Relaxed surfaces of ZrRuSb (F-43m)

Miller indices refer to the conventional cell with roughly a = 6.3 Å. A slab's termination, or an adsorbate's site, needn't be the most stable one. Unless it was free, the lattice is the bulk crystal's, which may come from another functional.

A (111) slab (3 Ru, 3 Sb and 3 Zr atoms), relaxed in RPBE with the first 5 atoms held:
9
Lattice="4.5111 0 0 -2.2556 3.9068 0 0 0 24.2083" pbc="T T F"
Sb 0 2.605 6.434
Ru 2.256 1.302 7.14
Zr 0 0 8.141
Sb 2.256 1.302 9.933
Ru 0 0 10.854
Zr 0 2.605 11.773
Sb 0 0 13.604
Ru 0 2.605 14.509
Zr 2.256 1.302 15.295

A (111) slab with H added as an adsorbate (1 H, 9 Ru, 9 Sb and 9 Zr atoms), relaxed in RPBE with the first 15 atoms held:
28
Lattice="0 7.8135 0 -6.7667 3.9068 0 0 0 24.2083" pbc="T T F"
Sb -4.511 2.605 6.434
Sb 0 2.605 6.434
Sb -2.256 6.511 6.434
Ru -2.256 1.302 7.14
Ru -4.511 5.209 7.14
Ru 0 5.209 7.14
Zr 0 0 8.141
Zr -2.256 3.907 8.141
Zr -4.511 7.814 8.141
Sb -2.256 1.302 9.933
Sb -4.511 5.209 9.933
Sb 0 5.209 9.933
Ru 0 0 10.854
Ru -2.256 3.907 10.854
Ru -4.511 7.814 10.854
Zr -4.506 2.607 11.761
Zr -0.005 2.604 11.763
Zr -2.259 6.507 11.763
Sb -2.283 3.891 13.574
Sb -4.516 7.834 13.601
Sb -6.751 11.706 13.601
Ru -0.007 2.6 14.486
Ru -2.263 6.508 14.486
Ru -4.475 2.626 14.71
Zr -2.24 1.322 15.294
Zr -4.486 5.213 15.294
Zr -0.073 5.167 15.282
H -5.168 10.039 16.261

A (111) slab with H added as an adsorbate (1 H, 9 Ru, 9 Sb and 9 Zr atoms), relaxed in RPBE with the first 15 atoms held:
28
Lattice="0 7.8135 0 -6.7667 3.9068 0 0 0 24.2083" pbc="T T F"
Sb -4.511 2.605 6.434
Sb 0 2.605 6.434
Sb -2.256 6.511 6.434
Ru -2.256 1.302 7.14
Ru -4.511 5.209 7.14
Ru 0 5.209 7.14
Zr 0 0 8.141
Zr -2.256 3.907 8.141
Zr -4.511 7.814 8.141
Sb -2.256 1.302 9.933
Sb -4.511 5.209 9.933
Sb 0 5.209 9.933
Ru 0 0 10.854
Ru -2.256 3.907 10.854
Ru -4.511 7.814 10.854
Zr -4.503 2.6 11.758
Zr -0.002 2.611 11.766
Zr -2.262 6.51 11.766
Sb -6.76 3.903 13.578
Sb -2.273 3.896 13.6
Sb -4.51 7.834 13.6
Ru -6.756 6.518 14.493
Ru -2.256 6.499 14.493
Ru -4.489 2.592 14.672
Zr -2.265 1.308 15.279
Zr -4.521 5.236 15.304
Zr -0.028 5.204 15.304
H -5.227 3.018 16.188

A (111) slab with CO added as an adsorbate (1 C, 1 O, 9 Ru, 9 Sb and 9 Zr atoms), relaxed in RPBE with the first 15 atoms held:
29
Lattice="0 7.8135 0 -6.7667 3.9068 0 0 0 24.2083" pbc="T T F"
Sb -4.511 2.605 6.434
Sb 0 2.605 6.434
Sb -2.256 6.511 6.434
Ru -2.256 1.302 7.14
Ru -4.511 5.209 7.14
Ru 0 5.209 7.14
Zr 0 0 8.141
Zr -2.256 3.907 8.141
Zr -4.511 7.814 8.141
Sb -2.256 1.302 9.933
Sb -4.511 5.209 9.933
Sb 0 5.209 9.933
Ru 0 0 10.854
Ru -2.256 3.907 10.854
Ru -4.511 7.814 10.854
Zr -6.762 6.514 11.757
Zr -2.257 6.508 11.763
Zr -4.514 10.419 11.763
Sb -0.012 0.063 13.6
Sb -2.207 3.865 13.6
Sb -4.555 7.788 13.605
Ru -2.256 6.492 14.492
Ru -4.528 10.427 14.492
Ru -6.761 6.515 14.811
Zr -4.418 5.144 15.325
Zr -0.01 5.322 15.325
Zr -2.402 9.031 15.396
C -0.524 2.302 16.547
O -1.283 1.864 17.423

A (111) slab with CO added as an adsorbate (1 C, 1 O, 9 Ru, 9 Sb and 9 Zr atoms), relaxed in RPBE with the first 15 atoms held:
29
Lattice="0 7.8135 0 -6.7667 3.9068 0 0 0 24.2083" pbc="T T F"
Sb -4.511 2.605 6.434
Sb 0 2.605 6.434
Sb -2.256 6.511 6.434
Ru -2.256 1.302 7.14
Ru -4.511 5.209 7.14
Ru 0 5.209 7.14
Zr 0 0 8.141
Zr -2.256 3.907 8.141
Zr -4.511 7.814 8.141
Sb -2.256 1.302 9.933
Sb -4.511 5.209 9.933
Sb 0 5.209 9.933
Ru 0 0 10.854
Ru -2.256 3.907 10.854
Ru -4.511 7.814 10.854
Zr -4.511 2.604 11.751
Zr 0 2.605 11.758
Zr -2.255 6.511 11.758
Sb -6.719 3.88 13.605
Sb -2.303 3.879 13.605
Sb -4.511 7.869 13.605
Ru -6.766 6.511 14.49
Ru -2.255 6.512 14.49
Ru -4.511 2.605 14.833
Zr -2.162 1.248 15.33
Zr -0.093 5.155 15.328
Zr -4.511 5.317 15.33
C -4.509 2.606 16.694
O -4.506 2.607 17.894

A (100) slab (6 Ru, 6 Sb and 6 Zr atoms), relaxed in RPBE:
18
Lattice="6.3797 0 0 0 6.3797 0 0 0 24.5695" pbc="T T F"
Ru 1.595 4.785 7.748
Sb 3.246 0.057 9.095
Sb 6.324 3.133 9.095
Zr 3.094 3.284 9.158
Zr 0.095 6.285 9.158
Ru 1.595 1.595 10.641
Ru 4.785 4.785 10.639
Zr 3.193 0 12.285
Sb 6.377 0 12.285
Sb 3.193 3.19 12.285
Zr 6.377 3.19 12.285
Ru 4.785 1.595 13.93
Ru 1.595 4.785 13.929
Zr 0.095 0.095 15.412
Zr 3.094 3.095 15.412
Sb 6.324 3.246 15.474
Sb 3.246 6.323 15.474
Ru 1.595 1.595 16.822

A (100) slab with H added as an adsorbate (1 H, 6 Ru, 6 Sb and 6 Zr atoms), relaxed in RPBE with the first 11 atoms held:
19
Lattice="6.3797 0 0 0 6.3797 0 0 0 24.5695" pbc="T T F"
Ru 1.595 4.785 6.498
Sb 3.246 0.057 7.845
Sb 6.324 3.133 7.845
Zr 3.094 3.284 7.908
Zr 0.095 6.285 7.908
Ru 1.595 1.595 9.391
Ru 4.785 4.785 9.389
Zr 3.193 0 11.035
Sb 6.377 0 11.035
Sb 3.193 3.19 11.035
Zr 6.377 3.19 11.035
Ru 4.795 1.609 12.679
Ru 1.582 4.776 12.678
Zr 0.1 0.097 14.182
Zr 3.093 3.091 14.184
Sb 6.345 3.229 14.193
Sb 3.27 6.3 14.239
Ru 1.56 1.623 15.6
H 0.664 2.499 16.681

A (100) slab with CO added as an adsorbate (1 C, 1 O, 6 Ru, 6 Sb and 6 Zr atoms), relaxed in RPBE with the first 11 atoms held:
20
Lattice="6.3797 0 0 0 6.3797 0 0 0 24.5695" pbc="T T F"
Ru 1.595 4.785 6.498
Sb 3.246 0.057 7.845
Sb 6.324 3.133 7.845
Zr 3.094 3.284 7.908
Zr 0.095 6.285 7.908
Ru 1.595 1.595 9.391
Ru 4.785 4.785 9.389
Zr 3.193 0 11.035
Sb 6.377 0 11.035
Sb 3.193 3.19 11.035
Zr 6.377 3.19 11.035
Ru 4.791 1.603 12.685
Ru 1.586 4.778 12.684
Zr 0.021 0.051 14.186
Zr 3.136 3.167 14.185
Sb 6.33 3.24 14.18
Sb 3.198 6.37 14.204
Ru 1.583 1.603 15.688
C 0.708 2.468 17.136
O 0.164 3.007 18.017

A (111) slab (4 Ru, 4 Sb and 4 Zr atoms), relaxed in r2SCAN with the first 6 atoms held:
12
Lattice="4.4647 0 0 -2.2323 3.8665 0 0 0 27.7589" pbc="T T F"
Sb 2.232 1.289 11.145
Ru 0 0 12.057
Zr 0 2.578 12.968
Sb 0 0 14.791
Ru 0 2.578 15.702
Zr 2.232 1.289 16.614
Sb 0 2.578 7.692
Ru 2.232 1.289 8.379
Zr 0 0 9.372
Sb 0 2.578 18.441
Ru 2.232 1.289 19.298
Zr 0 0 20.1

A (100) slab (10 Ru, 10 Sb and 10 Zr atoms), relaxed in r2SCAN:
30
Lattice="6.314 0 0 0 6.314 0 0 0 30.7851" pbc="T T F"
Ru 1.579 4.736 7.744
Sb 3.203 0.046 9.085
Sb 6.268 3.111 9.085
Zr 3.065 3.249 9.141
Zr 0.092 6.222 9.141
Ru 1.579 1.579 10.588
Ru 4.736 4.736 10.588
Zr 3.16 0.004 12.243
Zr 6.311 3.153 12.243
Sb 6.312 -0.001 12.25
Sb 3.159 3.158 12.25
Ru 4.736 1.579 13.792
Ru 1.579 4.736 13.789
Zr 0.001 0 15.393
Sb 3.16 0 15.393
Zr 3.156 3.157 15.393
Sb 6.311 3.157 15.393
Ru 1.579 1.579 16.996
Ru 4.736 4.736 16.993
Sb 6.312 0.001 18.535
Sb 3.159 3.156 18.535
Zr 6.311 3.161 18.542
Zr 3.16 6.31 18.542
Ru 4.736 1.579 20.197
Ru 1.579 4.736 20.197
Zr 0.092 0.092 21.644
Zr 3.065 3.065 21.644
Sb 6.268 3.203 21.7
Sb 3.203 6.268 21.7
Ru 1.579 1.579 23.041

A (110) slab (7 Ru, 7 Sb and 7 Zr atoms), relaxed in r2SCAN:
21
Lattice="4.4647 0 0 0 6.314 0 0 0 28.3941" pbc="T T F"
Sb 0 3.093 7.495
Ru 2.232 1.6 7.596
Zr 0 0.028 7.651
Ru 0 4.752 9.618
Zr 2.232 3.086 9.727
Sb 2.232 6.293 9.793
Zr 0 0.017 11.963
Ru 2.232 1.592 11.952
Sb 0 3.18 11.976
Sb 2.232 0.03 14.197
Zr 2.232 3.186 14.197
Ru 0 4.749 14.197
Zr 0 0.017 16.432
Ru 2.232 1.592 16.443
Sb 0 3.18 16.418
Sb 2.232 6.293 18.601
Zr 2.232 3.086 18.668
Ru 0 4.752 18.776
Zr 0 0.028 20.743
Ru 2.232 1.6 20.798
Sb 0 3.093 20.9

A (331) slab (10 Ru, 10 Sb and 10 Zr atoms), relaxed in r2SCAN with the first 12 atoms held:
30
Lattice="4.4647 0 0 2.2323 9.7306 0 0 0 28.7611" pbc="T T F"
Sb 4.465 4.097 11.846
Ru 2.232 2.561 12.208
Zr 4.465 1.024 12.57
Sb 2.232 7.682 13.294
Ru 4.465 6.146 13.656
Zr 2.232 4.609 14.018
Sb 2.232 1.536 14.743
Ru 0 0 15.105
Zr 4.465 8.194 15.467
Sb 4.465 5.121 16.191
Ru 2.232 3.585 16.553
Zr 4.465 2.049 16.916
Sb 4.465 2.911 7.642
Ru 2.232 1.517 7.994
Zr 2.232 9.688 8.374
Sb 2.232 6.558 9.025
Ru 4.465 5.051 9.219
Zr 2.232 3.495 9.722
Sb 2.232 0.475 10.478
Ru 2.232 8.691 10.694
Zr 4.465 7.11 11.099
Sb 2.232 8.675 17.611
Ru 4.465 7.199 18.117
Zr 2.232 5.572 18.376
Sb 2.232 2.521 19.046
Ru 4.465 1.039 19.388
Zr 4.465 9.214 19.724
Sb 4.465 6.11 20.574
Ru 2.232 4.571 20.805
Zr 4.465 3.083 21.028
